Relaxed structures: P63/mmc Al5C3N(0001) on P63/mmc BN(0001)

4 cells of Al5C3N(0001) on 7 of BN(0001), with [2-1-10] along [5-4-10]; the film is strained by −0.4% and −0.4% in the plane and +0.3% along its normal. The learned potential PET-MAD placed the film on the substrate, for up to three pairs of terminations. DFT then relaxed up to 6 Å on each side of the interface, with the rest of the substrate held and the rest of the film rigid, and the same atoms of each slab alone.

The interface (40 Al, 42 B, 24 C and 50 N atoms), relaxed in r2SCAN+rVV10:
156
Lattice="-1.2511 6.5011 0 -5.0046 -4.3341 0 0 0 51.84" pbc="T T F"
B -4.988 -2.889 6.514
N -4.988 -1.444 6.513
N -2.486 -1.444 6.513
B -3.737 -0.722 6.514
B -1.234 -0.722 6.514
N -3.737 0.723 6.513
N -1.235 0.723 6.513
B -4.988 1.445 6.514
B -2.486 1.445 6.514
N -4.988 2.89 6.513
N -2.486 2.89 6.513
B -3.737 3.612 6.514
B -1.234 3.612 6.514
N -1.235 5.057 6.513
N -5.014 -2.898 9.836
B -5.014 -1.454 9.836
B -2.512 -1.454 9.836
N -3.763 -0.732 9.836
N -1.261 -0.731 9.836
B -3.763 0.713 9.836
B -1.261 0.713 9.836
N -5.014 1.436 9.836
N -2.512 1.436 9.836
B -5.014 2.88 9.836
B -2.512 2.88 9.836
N -3.763 3.603 9.836
N -1.261 3.603 9.836
B -1.261 5.047 9.836
B -5.005 -2.889 13.205
N -5.005 -1.445 13.205
N -2.502 -1.445 13.205
B -3.753 -0.722 13.205
B -1.251 -0.722 13.205
N -3.753 0.722 13.205
N -1.251 0.722 13.205
B -5.005 1.445 13.205
B -2.502 1.445 13.205
N -5.005 2.889 13.205
N -2.502 2.889 13.205
B -3.753 3.612 13.205
B -1.251 3.612 13.205
N -1.251 5.056 13.205
N -5.005 -2.889 16.441
B -5.005 -1.445 16.441
B -2.502 -1.445 16.441
N -3.753 -0.722 16.441
N -1.251 -0.722 16.441
B -3.753 0.722 16.441
B -1.251 0.722 16.441
N -5.005 1.445 16.441
N -2.502 1.445 16.441
B -5.005 2.889 16.441
B -2.502 2.889 16.441
N -3.753 3.612 16.441
N -1.251 3.612 16.441
B -1.251 5.056 16.441
B -5.009 -2.881 19.788
N -5.009 -1.436 19.788
N -2.507 -1.436 19.789
B -3.758 -0.714 19.788
B -1.256 -0.714 19.788
N -3.758 0.731 19.789
N -1.255 0.731 19.789
B -5.009 1.453 19.788
B -2.507 1.453 19.788
N -5.009 2.898 19.789
N -2.507 2.898 19.789
B -3.758 3.62 19.788
B -1.256 3.62 19.788
N -1.256 5.065 19.788
N -5.045 -2.863 23.127
B -5.047 -1.418 23.103
B -2.548 -1.418 23.134
N -3.797 -0.694 23.103
B -3.796 0.749 23.118
N -5.049 1.469 23.12
N -2.544 1.472 23.138
B -5.047 2.914 23.122
B -2.545 2.917 23.117
N -3.797 3.638 23.124
N -1.294 3.636 23.098
B -1.294 5.08 23.131
N -1.295 -0.697 23.17
B -1.292 0.749 23.152
N -3.431 -1.206 26.475
N -0.931 0.961 26.476
N -4.058 2.045 26.478
N -1.555 4.212 26.475
Al -4.059 -3.012 26.608
Al -1.554 -0.844 26.598
Al -4.683 0.239 26.611
Al -2.182 2.405 26.608
Al -3.43 -1.206 28.502
Al -0.931 0.96 28.502
Al -4.058 2.045 28.503
Al -1.557 4.213 28.502
C -4.059 -3.012 28.819
C -1.555 -0.845 28.819
C -4.683 0.238 28.818
C -2.181 2.406 28.819
Al -4.059 -3.011 30.732
Al -1.556 -0.844 30.732
Al -4.684 0.239 30.731
Al -2.181 2.407 30.732
C -3.433 -1.205 31.73
C -0.93 0.962 31.73
C -4.058 2.045 31.73
C -1.556 4.212 31.73
Al -5.309 -1.566 32.724
Al -2.807 0.601 32.724
Al -5.935 1.685 32.724
Al -3.433 3.852 32.724
C -5.311 -1.567 34.642
C -2.809 0.6 34.642
C -5.936 1.683 34.642
C -3.434 3.85 34.642
Al -3.434 -1.206 34.938
Al -0.932 0.961 34.938
Al -4.06 2.045 34.938
Al -1.557 4.212 34.938
Al -5.31 -1.566 36.936
N -3.433 -1.205 36.935
Al -2.808 0.601 36.936
N -0.931 0.962 36.935
Al -5.936 1.684 36.936
N -4.059 2.045 36.935
Al -3.433 3.851 36.936
N -1.556 4.212 36.935
Al -3.434 -1.205 38.932
Al -0.932 0.962 38.932
Al -4.06 2.045 38.932
Al -1.557 4.212 38.932
C -5.311 -1.567 39.228
C -2.809 0.601 39.228
C -5.936 1.684 39.228
C -3.434 3.851 39.228
Al -5.307 -1.566 41.142
Al -2.805 0.601 41.142
Al -5.933 1.685 41.142
Al -3.431 3.852 41.142
C -3.431 -1.206 42.127
C -0.928 0.961 42.127
C -4.056 2.045 42.127
C -1.554 4.212 42.127
Al -4.055 -3.009 43.136
Al -1.553 -0.842 43.136
Al -4.681 0.241 43.136
Al -2.178 2.408 43.136
C -4.055 -3.011 45.077
C -1.553 -0.844 45.077
C -4.681 0.239 45.077
C -2.179 2.406 45.077
Al -3.43 -1.205 45.325
Al -0.928 0.962 45.325
Al -4.056 2.046 45.325
Al -1.554 4.213 45.325

The strained slab of P63/mmc Al5C3N(0001) alone (40 Al, 24 C and 8 N atoms), relaxed in r2SCAN+rVV10:
72
Lattice="-1.2511 6.5011 0 -5.0046 -4.3341 0 0 0 32" pbc="T T F"
N -3.434 -1.204 6.577
N -0.932 0.963 6.577
N -4.059 2.046 6.577
N -1.557 4.213 6.577
Al -4.059 -3.01 6.714
Al -1.557 -0.843 6.714
Al -4.685 0.241 6.714
Al -2.183 2.408 6.714
Al -3.434 -1.204 8.605
Al -0.932 0.963 8.605
Al -4.06 2.046 8.605
Al -1.557 4.214 8.605
C -4.06 -3.01 8.921
C -1.557 -0.843 8.921
C -4.685 0.241 8.921
C -2.183 2.408 8.921
Al -4.06 -3.009 10.835
Al -1.558 -0.842 10.835
Al -4.685 0.242 10.835
Al -2.183 2.409 10.835
C -3.434 -1.203 11.831
C -0.932 0.964 11.831
C -4.06 2.048 11.831
C -1.558 4.215 11.831
Al -5.311 -1.563 12.825
Al -2.809 0.604 12.825
Al -5.937 1.687 12.825
Al -3.434 3.855 12.825
C -5.312 -1.564 14.742
C -2.81 0.603 14.742
C -5.938 1.686 14.742
C -3.436 3.853 14.742
Al -3.436 -1.203 15.039
Al -0.933 0.964 15.039
Al -4.061 2.048 15.039
Al -1.559 4.215 15.039
Al -5.312 -1.563 17.037
N -3.435 -1.203 17.036
Al -2.81 0.604 17.037
N -0.933 0.964 17.036
Al -5.938 1.687 17.037
N -4.06 2.048 17.036
Al -3.435 3.854 17.037
N -1.558 4.215 17.036
Al -3.436 -1.202 19.033
Al -0.934 0.965 19.033
Al -4.061 2.048 19.033
Al -1.559 4.215 19.033
C -5.313 -1.564 19.329
C -2.81 0.603 19.329
C -5.938 1.687 19.329
C -3.436 3.854 19.329
Al -5.309 -1.563 21.243
Al -2.807 0.604 21.243
Al -5.935 1.688 21.243
Al -3.432 3.855 21.243
C -3.432 -1.203 22.228
C -0.93 0.964 22.228
C -4.058 2.048 22.228
C -1.556 4.215 22.228
Al -4.057 -3.007 23.236
Al -1.554 -0.839 23.236
Al -4.682 0.244 23.236
Al -2.18 2.411 23.236
C -4.057 -3.008 25.177
C -1.555 -0.841 25.177
C -4.683 0.242 25.177
C -2.18 2.409 25.177
Al -3.432 -1.202 25.426
Al -0.93 0.965 25.426
Al -4.058 2.049 25.426
Al -1.556 4.216 25.426

The interface (40 Al, 42 B, 24 C and 50 N atoms), relaxed in r2SCAN+rVV10:
156
Lattice="-1.2511 6.5011 0 -5.0046 -4.3341 0 0 0 53.76" pbc="T T F"
B -4.988 -2.889 7.398
N -4.988 -1.444 7.397
N -2.486 -1.444 7.397
B -3.737 -0.722 7.398
B -1.234 -0.722 7.398
N -3.737 0.723 7.397
N -1.235 0.723 7.397
B -4.988 1.445 7.398
B -2.486 1.445 7.398
N -4.988 2.89 7.397
N -2.486 2.89 7.397
B -3.737 3.612 7.398
B -1.234 3.612 7.398
N -1.235 5.057 7.397
N -5.014 -2.898 10.72
B -5.014 -1.454 10.72
B -2.512 -1.454 10.72
N -3.763 -0.732 10.72
N -1.261 -0.731 10.72
B -3.763 0.713 10.72
B -1.261 0.713 10.72
N -5.014 1.436 10.72
N -2.512 1.436 10.72
B -5.014 2.88 10.72
B -2.512 2.88 10.72
N -3.763 3.603 10.72
N -1.261 3.603 10.72
B -1.261 5.047 10.72
B -5.005 -2.889 14.089
N -5.005 -1.445 14.089
N -2.502 -1.445 14.089
B -3.753 -0.722 14.089
B -1.251 -0.722 14.089
N -3.753 0.722 14.089
N -1.251 0.722 14.089
B -5.005 1.445 14.089
B -2.502 1.445 14.089
N -5.005 2.889 14.089
N -2.502 2.889 14.089
B -3.753 3.612 14.089
B -1.251 3.612 14.089
N -1.251 5.056 14.089
N -5.005 -2.889 17.325
B -5.005 -1.445 17.325
B -2.502 -1.445 17.325
N -3.753 -0.722 17.325
N -1.251 -0.722 17.325
B -3.753 0.722 17.325
B -1.251 0.722 17.325
N -5.005 1.445 17.325
N -2.502 1.445 17.325
B -5.005 2.889 17.325
B -2.502 2.889 17.325
N -3.753 3.612 17.325
N -1.251 3.612 17.325
B -1.251 5.056 17.325
B -5.034 -2.867 20.67
N -5.034 -1.423 20.67
N -2.531 -1.423 20.67
B -3.783 -0.7 20.67
B -1.28 -0.7 20.67
N -3.783 0.745 20.671
N -1.28 0.745 20.67
B -5.034 1.467 20.67
B -2.532 1.467 20.67
N -5.034 2.912 20.67
N -2.531 2.911 20.671
B -3.783 3.634 20.67
B -1.28 3.634 20.67
N -1.28 5.079 20.671
N -5.09 -2.841 24.018
B -5.091 -1.397 24.02
B -2.59 -1.393 24.016
N -3.842 -0.672 24.011
N -1.339 -0.673 24.037
B -3.842 0.771 24.044
B -1.336 0.771 24.047
N -5.091 1.495 24.037
B -5.089 2.94 24.019
B -2.589 2.941 24.045
N -3.839 3.664 24.012
N -1.337 3.661 24.04
B -1.338 5.106 24.041
N -2.589 1.495 24.073
Al -4.532 -3.881 27.499
Al -2.03 -1.714 27.5
Al -5.158 -0.63 27.5
Al -2.655 1.536 27.484
C -3.281 -0.268 27.731
C -0.78 1.898 27.732
C -3.906 2.981 27.731
C -1.404 5.149 27.734
Al -3.28 -0.267 29.669
Al -0.781 1.898 29.67
Al -3.905 2.979 29.669
Al -1.404 5.149 29.671
C -4.532 -3.881 30.674
C -2.03 -1.714 30.674
C -5.158 -0.63 30.674
C -2.655 1.537 30.676
Al -3.907 -2.075 31.667
Al -1.404 0.092 31.668
Al -4.532 1.176 31.668
Al -2.03 3.343 31.668
C -3.907 -2.075 33.585
C -1.404 0.092 33.585
C -4.532 1.175 33.585
C -2.03 3.342 33.585
Al -4.532 -3.881 33.881
Al -2.03 -1.714 33.881
Al -5.157 -0.63 33.881
Al -2.655 1.537 33.881
N -4.533 -3.881 35.879
Al -3.908 -2.075 35.879
N -2.031 -1.713 35.879
N -5.159 -0.63 35.879
Al -1.405 0.092 35.879
Al -4.533 1.176 35.879
N -2.656 1.537 35.879
Al -2.031 3.343 35.879
Al -4.532 -3.882 37.876
Al -2.03 -1.715 37.876
Al -5.158 -0.631 37.876
Al -2.656 1.536 37.876
C -3.907 -2.076 38.172
C -1.405 0.091 38.172
C -4.532 1.174 38.172
C -2.03 3.342 38.172
Al -3.908 -2.076 40.089
Al -1.406 0.092 40.089
Al -4.534 1.175 40.089
Al -2.031 3.342 40.089
C -4.532 -3.881 41.083
C -2.03 -1.714 41.083
C -5.158 -0.631 41.083
C -2.656 1.536 41.083
Al -3.281 -0.269 42.075
Al -0.778 1.898 42.075
Al -3.906 2.982 42.075
Al -1.404 5.149 42.075
C -3.28 -0.273 43.986
C -0.778 1.894 43.986
C -3.906 2.978 43.986
C -1.404 5.145 43.986
Al -4.532 -3.885 44.308
Al -2.03 -1.718 44.308
Al -5.158 -0.635 44.308
Al -2.655 1.532 44.308
Al -3.28 -0.274 46.204
Al -0.778 1.893 46.204
Al -3.906 2.977 46.204
Al -1.404 5.144 46.204
N -4.531 -3.887 46.342
N -2.029 -1.72 46.342
N -5.156 -0.636 46.342
N -2.654 1.531 46.342

The strained slab of P63/mmc Al5C3N(0001) alone (40 Al, 24 C and 8 N atoms), relaxed in r2SCAN+rVV10:
72
Lattice="-1.2511 6.5011 0 -5.0046 -4.3341 0 0 0 32" pbc="T T F"
Al -4.535 -3.879 6.588
Al -2.032 -1.712 6.588
Al -5.16 -0.628 6.588
Al -2.658 1.539 6.588
C -3.284 -0.267 6.82
C -0.781 1.9 6.82
C -3.909 2.984 6.82
C -1.407 5.151 6.82
Al -3.283 -0.266 8.756
Al -0.78 1.901 8.756
Al -3.909 2.984 8.756
Al -1.406 5.151 8.756
C -4.534 -3.878 9.758
C -2.031 -1.711 9.758
C -5.16 -0.627 9.758
C -2.657 1.54 9.757
Al -3.908 -2.071 10.752
Al -1.406 0.095 10.752
Al -4.534 1.179 10.752
Al -2.031 3.346 10.752
C -3.908 -2.07 12.669
C -1.405 0.097 12.669
C -4.533 1.18 12.669
C -2.031 3.347 12.669
Al -4.533 -3.876 12.965
Al -2.031 -1.709 12.965
Al -5.159 -0.625 12.965
Al -2.656 1.541 12.965
N -4.534 -3.876 14.962
Al -3.909 -2.07 14.962
N -2.032 -1.709 14.962
N -5.16 -0.625 14.962
Al -1.407 0.097 14.962
Al -4.534 1.18 14.962
N -2.658 1.542 14.962
Al -2.032 3.347 14.962
Al -4.534 -3.877 16.96
Al -2.031 -1.71 16.96
Al -5.159 -0.626 16.96
Al -2.657 1.541 16.96
C -3.908 -2.071 17.255
C -1.406 0.096 17.255
C -4.534 1.179 17.255
C -2.031 3.346 17.255
Al -3.909 -2.071 19.173
Al -1.407 0.096 19.173
Al -4.535 1.18 19.173
Al -2.032 3.347 19.173
C -4.534 -3.877 20.167
C -2.031 -1.71 20.167
C -5.159 -0.626 20.167
C -2.657 1.541 20.167
Al -3.282 -0.264 21.158
Al -0.78 1.903 21.158
Al -3.907 2.986 21.158
Al -1.405 5.153 21.158
C -3.282 -0.268 23.069
C -0.779 1.899 23.069
C -3.907 2.982 23.069
C -1.405 5.149 23.069
Al -4.533 -3.881 23.392
Al -2.031 -1.714 23.392
Al -5.159 -0.63 23.392
Al -2.657 1.537 23.392
Al -3.282 -0.269 25.288
Al -0.779 1.898 25.288
Al -3.907 2.981 25.288
Al -1.405 5.148 25.288
N -4.532 -3.882 25.426
N -2.03 -1.715 25.426
N -5.158 -0.631 25.426
N -2.655 1.536 25.426
